Relaxed structures from a DFT study of CH3NCH2 adsorbed on Al/Sc-terminated Al3Sc(111)

They can include metastable forms and reference structures, such as a clean host or a free molecule. Learned potentials proposed many of the starting structures, and made any amorphous part.

A slab (Al48C2H5NSc16), relaxed in rev-vdW-DF2 with the first 32 atoms held:
72
Lattice="11.5808 0 0 -5.7904 10.0292 0 0 0 25" pbc="T T F"
Sc 0 0 6
Al 2.895 0 6
Sc 5.79 0 6
Al 8.686 0 6
Al -1.448 2.507 6
Al 1.448 2.507 6
Al 4.343 2.507 6
Al 7.238 2.507 6
Sc -2.895 5.015 6
Al 0 5.015 6
Sc 2.895 5.015 6
Al 5.79 5.015 6
Al -4.343 7.522 6
Al -1.448 7.522 6
Al 1.448 7.522 6
Al 4.343 7.522 6
Al 1.448 0.836 8.364
Al 4.343 0.836 8.364
Al 7.238 0.836 8.364
Al 10.133 0.836 8.364
Sc 0 3.343 8.364
Al 2.895 3.343 8.364
Sc 5.79 3.343 8.364
Al 8.686 3.343 8.364
Al -1.448 5.85 8.364
Al 1.448 5.85 8.364
Al 4.343 5.85 8.364
Al 7.238 5.85 8.364
Sc -2.895 8.358 8.364
Al 0 8.358 8.364
Sc 2.895 8.358 8.364
Al 5.79 8.358 8.364
Sc 2.892 1.663 10.72
Sc 8.681 1.666 10.728
Al -1.447 4.163 10.723
Al 7.222 4.16 10.745
Sc 5.789 6.687 10.732
Al 1.449 9.214 10.732
Al 4.333 9.207 10.732
Al 0.006 1.739 10.779
Al 5.779 1.739 10.772
Al 1.46 4.181 10.769
Al 4.332 4.179 10.768
Al -2.897 6.729 10.774
Sc 0.003 6.691 10.751
Al -4.322 9.178 10.759
Al -1.474 9.179 10.763
Al 2.891 6.766 10.858
Sc 0.016 0.016 13.029
Sc 5.773 0.035 13.034
Al -0.077 4.862 13.047
Sc -2.885 5 13.041
Al 5.875 4.898 13.096
Sc 2.9 5.09 13.192
Al -1.469 7.553 13.249
Al 4.447 7.568 13.222
Al 2.895 9.978 13.19
Al 1.444 2.503 13.272
Al 4.359 2.528 13.264
Al 7.244 2.501 13.267
Al 10.134 2.488 13.273
Al -4.322 7.547 13.264
Al 1.345 7.634 13.297
Al -2.904 10.02 13.269
N 2.049 6.48 14.685
C 3.485 6.659 14.891
H 3.933 5.778 15.411
H 3.716 7.527 15.539
H 0.244 5.978 15.67
C 1.302 6.17 15.909
H 1.71 5.271 16.404
H 1.351 7.013 16.622

A slab (Al48C2H5NSc16), relaxed in rev-vdW-DF2 with the first 32 atoms held:
72
Lattice="11.5808 0 0 -5.7904 10.0292 0 0 0 25" pbc="T T F"
Sc 0 0 6
Al 2.895 0 6
Sc 5.79 0 6
Al 8.686 0 6
Al -1.448 2.507 6
Al 1.448 2.507 6
Al 4.343 2.507 6
Al 7.238 2.507 6
Sc -2.895 5.015 6
Al 0 5.015 6
Sc 2.895 5.015 6
Al 5.79 5.015 6
Al -4.343 7.522 6
Al -1.448 7.522 6
Al 1.448 7.522 6
Al 4.343 7.522 6
Al 1.448 0.836 8.364
Al 4.343 0.836 8.364
Al 7.238 0.836 8.364
Al 10.133 0.836 8.364
Sc 0 3.343 8.364
Al 2.895 3.343 8.364
Sc 5.79 3.343 8.364
Al 8.686 3.343 8.364
Al -1.448 5.85 8.364
Al 1.448 5.85 8.364
Al 4.343 5.85 8.364
Al 7.238 5.85 8.364
Sc -2.895 8.358 8.364
Al 0 8.358 8.364
Sc 2.895 8.358 8.364
Al 5.79 8.358 8.364
Sc 8.702 1.669 10.694
Al 4.35 4.194 10.732
Al 7.225 4.173 10.736
Al -2.892 6.712 10.75
Sc 0.01 6.665 10.693
Al -4.351 9.181 10.72
Al 0.008 1.701 10.756
Sc 2.914 1.664 10.798
Al 5.789 1.718 10.82
Al -1.407 4.153 10.752
Al 1.429 4.158 10.76
Al 2.883 6.742 10.758
Sc 5.787 6.69 10.756
Al -1.474 9.17 10.809
Al 1.435 9.196 10.795
Al 4.29 9.176 10.76
Sc -2.892 5.01 13.027
Sc 2.873 5.064 13.032
Sc 5.759 10.026 13.024
Al 7.34 2.564 13.102
Al -1.446 7.416 13.147
Sc 5.686 0.065 13.221
Al 1.414 2.539 13.225
Al -0.008 4.987 13.245
Al 5.777 4.986 13.227
Al -4.327 7.54 13.247
Al 1.44 7.56 13.249
Al -2.97 9.919 13.192
Al 2.876 10.012 13.237
Al -1.42 2.524 13.251
Al 4.317 2.667 13.309
Al 4.302 7.553 13.264
N 4.883 1.474 14.731
C 3.977 0.349 14.909
H 3.052 0.631 15.457
H -1.349 9.562 15.506
H 6.203 2.769 15.761
C 5.487 1.961 15.976
H 6.027 1.148 16.492
H 4.712 2.351 16.662
